Relaxed structures: R-3c FeBO3(0001) on C2/c VS4(11-1)

4 cells of FeBO3(0001) on 1 of VS4(11-1), with [1-100] along [1-10]; the film is strained by +3.3% and −3.1% in the plane and +0.3% along its normal. The learned potential PET-MAD placed the film on the substrate, for up to three pairs of terminations. DFT then relaxed up to 6 Å on each side of the interface, with the rest of the substrate held and the rest of the film rigid, and the same atoms of each slab alone.

The strained slab of R-3c FeBO3(0001) alone (32 B, 32 Fe and 96 O atoms), relaxed in r2SCAN+rVV10:
160
Lattice="8.1908 0 0 0.3857 9.0158 0 0 0 32" pbc="T T F"
O 3.289 1.188 6.533
B 3.183 2.535 6.476
O 1.875 3.045 6.514
O 4.332 3.267 6.496
O 3.482 5.696 6.533
B 3.375 7.043 6.476
O 2.067 7.552 6.513
O 4.524 7.775 6.495
Fe 4.363 0.197 7.617
Fe 4.556 4.705 7.617
Fe 0.732 2.599 7.831
Fe 0.925 7.107 7.831
O 7.254 1.852 8.542
O 7.447 6.359 8.542
B 6.056 2.551 8.661
O 6.134 3.925 8.662
B 6.249 7.059 8.661
O 6.327 8.433 8.662
O 4.872 1.876 8.828
O 0.811 4.225 8.829
O 5.065 6.384 8.827
O 1.003 8.733 8.829
B 1.858 0.308 8.925
O 3.203 4.095 8.946
B 2.051 4.816 8.925
O 3.396 8.603 8.946
O 1.951 1.67 8.966
O 2.143 6.178 8.966
Fe 7.262 0.309 9.956
Fe 7.455 4.817 9.956
Fe 3.435 2.512 10.067
Fe 3.628 7.02 10.066
O 7.618 3.208 11.137
O 7.811 7.716 11.137
B 4.652 0.273 11.239
O 5.863 0.935 11.206
O 0.567 1.159 11.208
B 0.631 2.528 11.202
O 1.847 3.185 11.231
O 4.809 3.416 11.224
B 4.844 4.782 11.239
O 6.055 5.443 11.206
O 0.761 5.667 11.207
B 0.824 7.036 11.202
O 2.04 7.693 11.231
O 5.002 7.924 11.224
O 3.465 0.956 11.267
O 3.658 5.464 11.267
Fe 1.926 0.255 12.403
Fe 6.118 2.509 12.403
Fe 2.119 4.763 12.403
Fe 6.311 7.017 12.403
B 7.363 0.232 13.606
O 7.419 1.603 13.592
O 2.135 1.83 13.601
O 4.567 1.808 13.619
B 3.364 2.486 13.606
O 3.42 3.857 13.592
O 0.568 4.062 13.619
O 6.327 4.084 13.601
B 7.556 4.739 13.606
O 7.612 6.111 13.592
O 2.328 6.338 13.601
O 4.76 6.316 13.619
B 3.557 6.993 13.606
O 3.613 8.365 13.592
O 0.761 8.57 13.619
O 6.519 8.592 13.601
Fe 4.656 0.253 14.807
Fe 0.657 2.507 14.807
Fe 4.849 4.761 14.807
Fe 0.85 7.014 14.807
B 1.95 0.275 16.003
O 0.745 0.95 15.99
O 3.178 0.934 16.01
O 6.085 1.157 16.021
B 6.142 2.529 16.003
O 4.937 3.204 15.99
O 7.37 3.188 16.01
O 2.086 3.411 16.021
B 2.143 4.783 16.003
O 3.371 5.442 16.01
O 0.938 5.458 15.99
O 6.278 5.665 16.021
B 6.335 7.037 16.003
O 5.13 7.712 15.99
O 7.563 7.696 16.01
O 2.279 7.919 16.021
Fe 7.387 0.255 17.21
Fe 3.388 2.509 17.21
Fe 7.58 4.763 17.21
Fe 3.581 7.017 17.21
B 4.633 0.232 18.413
O 4.689 1.603 18.399
O 1.837 1.808 18.426
O 7.595 1.83 18.409
B 0.634 2.486 18.413
O 0.69 3.857 18.399
O 3.596 4.084 18.409
O 6.029 4.062 18.426
B 4.826 4.739 18.413
O 4.881 6.111 18.399
O 2.03 6.316 18.426
O 7.788 6.338 18.409
B 0.827 6.993 18.413
O 0.882 8.365 18.399
O 3.789 8.592 18.409
O 6.222 8.57 18.426
Fe 1.926 0.253 19.614
Fe 6.118 2.507 19.614
Fe 2.119 4.761 19.614
Fe 6.311 7.014 19.614
O 6.239 0.94 20.737
O 4.607 3.17 20.745
O 6.432 5.447 20.737
O 4.8 7.678 20.745
B 7.437 0.255 20.766
O 0.477 0.905 20.837
O 3.33 1.141 20.785
B 3.392 2.511 20.769
O 2.201 3.201 20.802
O 7.603 3.391 20.8
B 7.63 4.763 20.766
O 0.67 5.413 20.837
O 3.523 5.649 20.785
B 3.585 7.019 20.769
O 2.394 7.709 20.802
O 7.796 7.899 20.8
Fe 4.595 0.222 21.902
Fe 4.788 4.73 21.902
Fe 0.743 2.487 22.001
Fe 0.936 6.995 22.001
O 6.155 3.835 22.937
O 6.348 8.343 22.937
O 4.972 1.782 22.989
B 6.151 2.472 23.015
O 5.165 6.29 22.989
B 6.344 6.98 23.015
O 7.384 1.876 23.142
O 3.277 4.01 23.148
O 7.576 6.384 23.142
O 3.47 8.518 23.148
B 1.934 0.241 23.305
O 1.973 1.608 23.261
B 2.127 4.749 23.305
O 2.165 6.116 23.261
O 0.888 4.062 23.416
O 1.081 8.57 23.416
Fe 7.233 0.228 24.048
Fe 7.426 4.736 24.048
Fe 3.714 2.452 24.332
Fe 3.906 6.96 24.332
B 4.86 0.199 25.422
O 6.191 0.686 25.414
O 3.734 0.979 25.399
O 4.905 3.367 25.364
B 5.053 4.707 25.422
O 6.384 5.194 25.414
O 3.927 5.487 25.399
O 5.098 7.875 25.364
